Relaxed structures: CaSnBr4

In CaSnBr4, every Br atom was replaced by Cl or I. Each began in the structure of CaSnBr4, and the atoms and the lattice relaxed within its symmetry.

CaSnBr4 (C2/m), relaxed in LDA (GPAW):
{"group": "C2/m", "cell": {"a": 14.055, "b": 4.164, "c": 7.323, "beta": 120.82}, "sites": [["Br", "4i", 0.129, 0.5, 0.2868], ["Br", "4i", 0.1327, 0, 0.8097], ["Ca", "2a", 0, 0, 0], ["Sn", "2d", 0, 0.5, 0.5]]}

CaSnBr4 (C2/m), relaxed in vdW-DF-cx (SIESTA):
{"group": "C2/m", "cell": {"a": 14.492, "b": 4.259, "c": 7.476, "beta": 120.51}, "sites": [["Br", "4i", 0.1277, 0.5, 0.2845], ["Br", "4i", 0.1313, 0, 0.8088], ["Ca", "2a", 0, 0, 0], ["Sn", "2d", 0, 0.5, 0.5]]}

CaSnI4 (C2/m), relaxed in LDA (GPAW):
{"group": "C2/m", "cell": {"a": 15.427, "b": 4.373, "c": 7.662, "beta": 119.43}, "sites": [["Ca", "2a", 0, 0, 0], ["I", "4i", 0.131, 0.5, 0.2925], ["I", "4i", 0.1336, 0, 0.8067], ["Sn", "2d", 0, 0.5, 0.5]]}

CaSnI4 (C2/m), relaxed in vdW-DF-cx (SIESTA):
{"group": "C2/m", "cell": {"a": 15.842, "b": 4.459, "c": 7.808, "beta": 119.22}, "sites": [["Ca", "2a", 0, 0, 0], ["I", "4i", 0.1304, 0.5, 0.2912], ["I", "4i", 0.133, 0, 0.8067], ["Sn", "2d", 0, 0.5, 0.5]]}

CaSnCl4 (C2/m), held on the lattice of CaSnBr4, relaxed in rev-vdW-DF2 (VASP):
{"group": "C2/m", "cell": {"a": 14.496, "b": 4.262, "c": 7.481, "beta": 120.57}, "sites": [["Ca", "2a", 0, 0, 0], ["Cl", "4i", 0.1102, 0.5, 0.2664], ["Cl", "4i", 0.1137, 0, 0.7923], ["Sn", "2d", 0, 0.5, 0.5]]}
